Relaxed structures: R-3m Ba3Nb2O8(0001) on P63/mmc GaS(0001)

1 cell of Ba3Nb2O8(0001) on 3 of GaS(0001), with [11-20] along [1-100]; the film is strained by +3.2% and +3.2% in the plane and −2.0% along its normal. The learned potential PET-MAD placed the film on the substrate, for up to three pairs of terminations. DFT then relaxed up to 6 Å on each side of the interface, with the rest of the substrate held and the rest of the film rigid, and the same atoms of each slab alone.

The interface (9 Ba, 18 Ga, 6 Nb, 24 O and 18 S atoms), relaxed in r2SCAN+rVV10:
75
Lattice="0 6.198 0 -5.3676 -3.099 0 0 0 56" pbc="T T F"
S -1.789 -1.03 6.836
S -3.578 2.069 6.836
S 0 2.069 6.836
Ga -3.579 -2.063 7.916
Ga -1.789 1.036 7.916
Ga 0 4.135 7.916
Ga -5.366 1.032 10.362
Ga -1.787 1.032 10.362
Ga -3.576 4.131 10.362
S -1.789 -1.033 11.438
S -3.578 2.066 11.438
S 0 2.066 11.438
S -3.578 -2.066 14.589
S -1.789 1.033 14.589
S 0 4.132 14.589
Ga -1.789 -1.033 15.663
Ga -3.578 2.066 15.663
Ga 0 2.066 15.663
Ga -1.789 -1.033 18.1
Ga -3.578 2.066 18.1
Ga 0 2.066 18.1
S -3.578 -2.066 19.174
S -1.789 1.033 19.174
S 0 4.132 19.174
S -1.789 -1.033 22.325
S -3.578 2.066 22.325
S 0 2.066 22.325
Ga -3.581 -2.065 23.396
Ga -5.365 1.034 23.398
Ga -1.789 1.032 23.402
Ga -1.788 1.04 25.844
Ga -3.574 4.13 25.832
Ga -0.005 4.129 25.836
S -5.364 -1.032 26.916
S -1.79 -1.033 26.908
S -3.581 2.069 26.913
Ba -1.817 3.149 29.843
O -1.651 0.488 30.129
O -4.954 1.413 30.407
O -4.101 -1.858 30.553
Nb -0.069 0.015 30.966
O -1.988 2.885 32.214
Ba -3.43 0.072 32.387
O -0.484 -0.077 32.764
Nb -1.861 3.042 34.036
O -2.754 1.52 34.598
O -0.095 3.036 34.595
O -2.741 4.582 34.599
Ba -0.075 6.148 35.317
Ba -3.653 -0.051 36.627
O -0.987 1.512 37.344
O -3.631 3.055 37.344
O -0.972 4.574 37.345
Nb -1.864 3.047 37.927
O -3.658 -0.049 39.161
Ba -0.073 6.148 39.459
O -1.865 3.045 39.757
Nb -3.653 -0.052 40.991
O -4.543 -1.579 41.574
O -1.884 -0.063 41.57
O -4.531 1.483 41.575
Ba -1.864 3.049 42.293
Ba -0.075 6.147 43.603
O -2.777 -1.587 44.32
O -2.761 1.475 44.321
O -0.053 3.055 44.32
Nb -3.653 -0.053 44.887
O -0.163 -0.062 46.11
Ba -1.821 3.076 46.545
O -3.686 -0.085 46.72
Nb -0.074 -0.039 47.946
O -0.48 1.669 48.544
O -3.736 2.558 48.482
O -1.33 4.947 48.572
Ba -3.646 -0.037 49.117

The strained slab of R-3m Ba3Nb2O8(0001) alone (9 Ba, 6 Nb and 24 O atoms), relaxed in r2SCAN+rVV10:
39
Lattice="0 6.198 0 -5.3676 -3.099 0 0 0 33.6" pbc="T T F"
Ba -1.843 3.141 7.158
O -1.683 0.495 7.503
O -5.006 1.397 7.771
O -4.12 -1.881 7.878
Nb -0.095 0.01 8.317
O -1.992 2.922 9.538
Ba -3.465 0.051 9.731
O -0.486 -0.049 10.117
Nb -1.878 3.048 11.364
O -2.772 1.525 11.93
O -0.113 3.041 11.927
O -2.759 4.587 11.931
Ba -0.093 -0.045 12.649
Ba -3.671 -0.046 13.959
O -1.005 1.517 14.676
O -3.65 3.06 14.676
O -0.99 4.579 14.677
Nb -1.882 3.052 15.259
O -3.676 -0.044 16.493
Ba -0.091 -0.045 16.791
O -1.883 3.051 17.089
Nb -3.671 -0.046 18.323
O -4.561 -1.574 18.906
O -1.902 -0.058 18.902
O -4.549 1.488 18.907
Ba -1.882 3.054 19.625
Ba -0.093 -0.046 20.934
O -2.795 -1.582 21.652
O -2.78 1.48 21.652
O -0.071 3.06 21.652
Nb -3.671 -0.048 22.219
O -0.181 -0.057 23.442
Ba -1.839 3.081 23.877
O -3.704 -0.08 24.052
Nb -0.092 -0.034 25.278
O -3.754 2.564 25.814
O -0.498 1.674 25.876
O -1.348 4.952 25.904
Ba -3.664 -0.032 26.449
